Relaxed crystal structures

Li4Ba3Bi2As2 (Immm), relaxed in r2SCAN+rVV10:
{"group": "Immm", "cell": {"a": 4.922, "b": 7.378, "c": 16.232}, "sites": [["Li", "8l", 0, 0.3032, 0.3319], ["Ba", "2a", 0, 0, 0], ["Ba", "4j", 0.5, 0, 0.3746], ["Bi", "4i", 0, 0, 0.2122], ["As", "4h", 0, 0.1713, 0.5]]}

BaPd2Bi2 (P4/nmm), relaxed in r2SCAN+rVV10:
{"group": "P4/nmm", "origin": 2, "cell": {"a": 4.891, "c": 10.892}, "sites": [["Ba", "2c", 0.25, 0.25, 0.2411], ["Pd", "2a", 0.75, 0.25, 0], ["Pd", "2c", 0.25, 0.25, 0.6253], ["Bi", "2b", 0.75, 0.25, 0.5], ["Bi", "2c", 0.25, 0.25, 0.8781]]}

Y5Pd2Bi (I4/mcm), relaxed in r2SCAN+rVV10:
{"group": "I4/mcm", "cell": {"a": 7.811, "c": 13.602}, "sites": [["Y", "4c", 0, 0, 0], ["Y", "16l", 0.1543, 0.6543, 0.1406], ["Pd", "8h", 0.363, 0.863, 0], ["Bi", "4a", 0, 0, 0.25]]}

Y6Co2Bi (Immm), relaxed in r2SCAN+rVV10:
{"group": "Immm", "cell": {"a": 9.612, "b": 9.787, "c": 9.959}, "sites": [["Y", "8n", 0.2893, 0.1833, 0], ["Y", "8m", 0.3036, 0, 0.3165], ["Y", "8l", 0, 0.2191, 0.2255], ["Co", "4j", 0.5, 0, 0.1096], ["Co", "4g", 0, 0.3859, 0], ["Bi", "2a", 0, 0, 0], ["Bi", "2c", 0.5, 0.5, 0]]}

Cs2NaBi3 (P63/mmc), relaxed in r2SCAN+rVV10:
{"group": "P6_3/mmc", "cell": {"a": 6.986, "c": 11.085}, "sites": [["Cs", "4f", "1/3", "2/3", 0.0669], ["Na", "2a", 0, 0, 0], ["Bi", "6h", 0.8134, 0.6268, 0.25]]}

Cs2TlBi3 (P63/mmc), relaxed in r2SCAN+rVV10:
{"group": "P6_3/mmc", "cell": {"a": 6.946, "c": 11.163}, "sites": [["Cs", "4f", "1/3", "2/3", 0.0667], ["Tl", "2a", 0, 0, 0], ["Bi", "6h", 0.8167, 0.6334, 0.25]]}

Cs2TlBiSb2 (Cmcm), relaxed in r2SCAN+rVV10:
{"group": "Cmcm", "cell": {"a": 6.846, "b": 11.859, "c": 11.115}, "sites": [["Cs", "8f", 0, 0.3333, 0.0677], ["Tl", "4a", 0, 0, 0], ["Bi", "4c", 0, 0.8196, 0.25], ["Sb", "8g", 0.2879, 0.0941, 0.25]]}

Cs2TlBiAs2 (Cmcm), relaxed in r2SCAN+rVV10:
{"group": "Cmcm", "cell": {"a": 6.701, "b": 11.509, "c": 10.777}, "sites": [["Cs", "8f", 0, 0.3351, 0.0688], ["Tl", "4a", 0, 0, 0], ["Bi", "4c", 0, 0.814, 0.25], ["As", "8g", 0.314, 0.096, 0.25]]}

Cs2TlBiSb2 (R3m), relaxed in r2SCAN+rVV10:
{"group": "R3m", "cell": {"a": 6.884, "c": 50.857}, "sites": [["Cs", "3a", 0, 0, 0.3183], ["Cs", "3a", 0, 0, 0.6818], ["Cs", "3a", 0, 0, 0.2364], ["Cs", "3a", 0, 0, 0.7617], ["Cs", "3a", 0, 0, 0.4577], ["Cs", "3a", 0, 0, 0.5422], ["Tl", "3a", 0, 0, 0.0013], ["Tl", "3a", 0, 0, 0.1116], ["Tl", "3a", 0, 0, 0.8908], ["Sb", "9b", 0.1934, 0.3868, 0.0548], ["Sb", "9b", 0.806, 0.612, 0.9457], ["Bi", "9b", 0.8166, 0.6332, 0.166]]}

Cs7Bi5Sb6 (R-3m), relaxed in r2SCAN+rVV10:
{"group": "R-3m", "cell": {"a": 6.961, "c": 51.119}, "sites": [["Cs", "3a", 0, 0, 0], ["Cs", "6c", 0, 0, 0.3169], ["Cs", "6c", 0, 0, 0.235], ["Cs", "6c", 0, 0, 0.4598], ["Bi", "6c", 0, 0, 0.1152], ["Sb", "18h", 0.1957, 0.3914, 0.0579], ["Bi", "9d", 0.5, 0, 0.5]]}

Cs7Tl2Bi3Sb6 (R3m), relaxed in r2SCAN+rVV10:
{"group": "R3m", "cell": {"a": 7.05, "c": 51.338}, "sites": [["Cs", "3a", 0, 0, 0], ["Cs", "3a", 0, 0, 0.3175], ["Cs", "3a", 0, 0, 0.6816], ["Cs", "3a", 0, 0, 0.2347], ["Cs", "3a", 0, 0, 0.762], ["Cs", "3a", 0, 0, 0.4589], ["Cs", "3a", 0, 0, 0.5411], ["Tl", "3a", 0, 0, 0.1106], ["Tl", "3a", 0, 0, 0.89], ["Sb", "9b", 0.198, 0.396, 0.0571], ["Sb", "9b", 0.8018, 0.6036, 0.9431], ["Bi", "9b", 0.8116, 0.6232, 0.1654]]}

Cs7Pb2Bi3Sb6 (R3m), relaxed in r2SCAN+rVV10:
{"group": "R3m", "cell": {"a": 6.976, "c": 51.132}, "sites": [["Cs", "3a", 0, 0, 0], ["Cs", "3a", 0, 0, 0.3184], ["Cs", "3a", 0, 0, 0.6841], ["Cs", "3a", 0, 0, 0.2358], ["Cs", "3a", 0, 0, 0.7637], ["Cs", "3a", 0, 0, 0.4607], ["Cs", "3a", 0, 0, 0.541], ["Pb", "3a", 0, 0, 0.1011], ["Pb", "3a", 0, 0, 0.8853], ["Sb", "9b", 0.185, 0.37, 0.0589], ["Sb", "9b", 0.8033, 0.6066, 0.943], ["Bi", "9b", 0.8192, 0.6384, 0.1673]]}

Cs2TlBiSb2 (Cm), relaxed in r2SCAN+rVV10:
{"group": "Cm", "cell": {"a": 11.823, "b": 6.977, "c": 7.023, "beta": 123.55}, "sites": [["Cs", "2a", 0.628, 0, 0.883], ["Cs", "2a", 0.3781, 0, 0.1232], ["Tl", "2a", 0.0004, 0, -0.0156], ["Bi", "2a", 0.9849, 0, 0.4987], ["Sb", "4b", 0.7714, 0.2049, 0.5155]]}

Cs2TlBiSb2 (Pmn21), relaxed in r2SCAN+rVV10:
{"group": "Pmn2_1", "cell": {"a": 6.934, "b": 7.066, "c": 9.762}, "sites": [["Cs", "2a", 0, 0.2491, 0.5], ["Cs", "2a", 0, 0.7486, 0.7491], ["Tl", "2a", 0, 0.4834, 0.1218], ["Bi", "2a", 0, 0.0211, 0.1077], ["Sb", "4b", 0.2063, 0.2431, 0.8907]]}
